Relaxed structures: PbAlS2F

One point defect at a time was put into PbAlS2F: F vacancy; Pb-on-S antisite; Pb vacancy. The perfect cell has 30 atoms. Its lattice was held, and the atoms relaxed.

A neutral F vacancy in PbAlS2F (P4/mmm), 30-atom cell, relaxed in PBEsol (GPAW):
{"group": "I4/mmm", "cell": {"a": 6.771, "c": 22.572}, "sites": [["Al", "4e", 0, 0, 0.0923], ["Al", "4e", 0, 0, 0.2531], ["Al", "4e", 0, 0, 0.4174], ["F", "2b", 0, 0, 0.5], ["F", "4e", 0, 0, 0.1714], ["F", "4e", 0, 0, 0.3347], ["Pb", "4c", 0, 0.5, 0], ["Pb", "8g", 0, 0.5, 0.1667], ["S", "8f", 0.25, 0.25, 0.25], ["S", "16m", 0.2468, 0.2468, 0.0813]]}

A neutral Pb-on-S antisite in PbAlS2F (P4/mmm), 30-atom cell, spin-polarized, relaxed in PBEsol (GPAW):
{"group": "Fmmm", "cell": {"a": 9.575, "b": 9.575, "c": 22.572}, "sites": [["Al", "8h", 0, 0.2314, 0.5], ["Al", "16m", 0, 0.2491, 0.3327], ["F", "8c", 0, 0.25, 0.25], ["F", "16m", 0, 0.2357, 0.4145], ["Pb", "4a", 0, 0, 0], ["Pb", "8d", 0.25, 0, 0.25], ["Pb", "16n", 0.2422, 0, 0.4117], ["S", "4b", 0, 0, 0.5], ["S", "8e", 0.25, 0.25, 0], ["S", "8i", 0, 0, 0.1645], ["S", "8i", 0, 0, 0.3274], ["S", "16j", 0.25, 0.25, 0.1671]]}

A neutral Pb vacancy in PbAlS2F (P4/mmm), 30-atom cell, relaxed in PBEsol (GPAW):
{"group": "I-42m", "cell": {"a": 6.771, "c": 22.572}, "sites": [["Al", "4d", 0, 0.5, 0.25], ["Al", "8h", 0, 0.5, 0.0821], ["F", "4c", 0, 0.5, 0], ["F", "8h", 0, 0.5, 0.1665], ["Pb", "2b", 0, 0, 0.5], ["Pb", "4e", 0, 0, 0.1566], ["Pb", "4e", 0, 0, 0.3368], ["S", "8i", 0.2171, 0.2171, 0.7516], ["S", "8i", 0.2332, 0.2332, 0.4148], ["S", "8i", 0.2429, 0.7571, 0.9159]]}
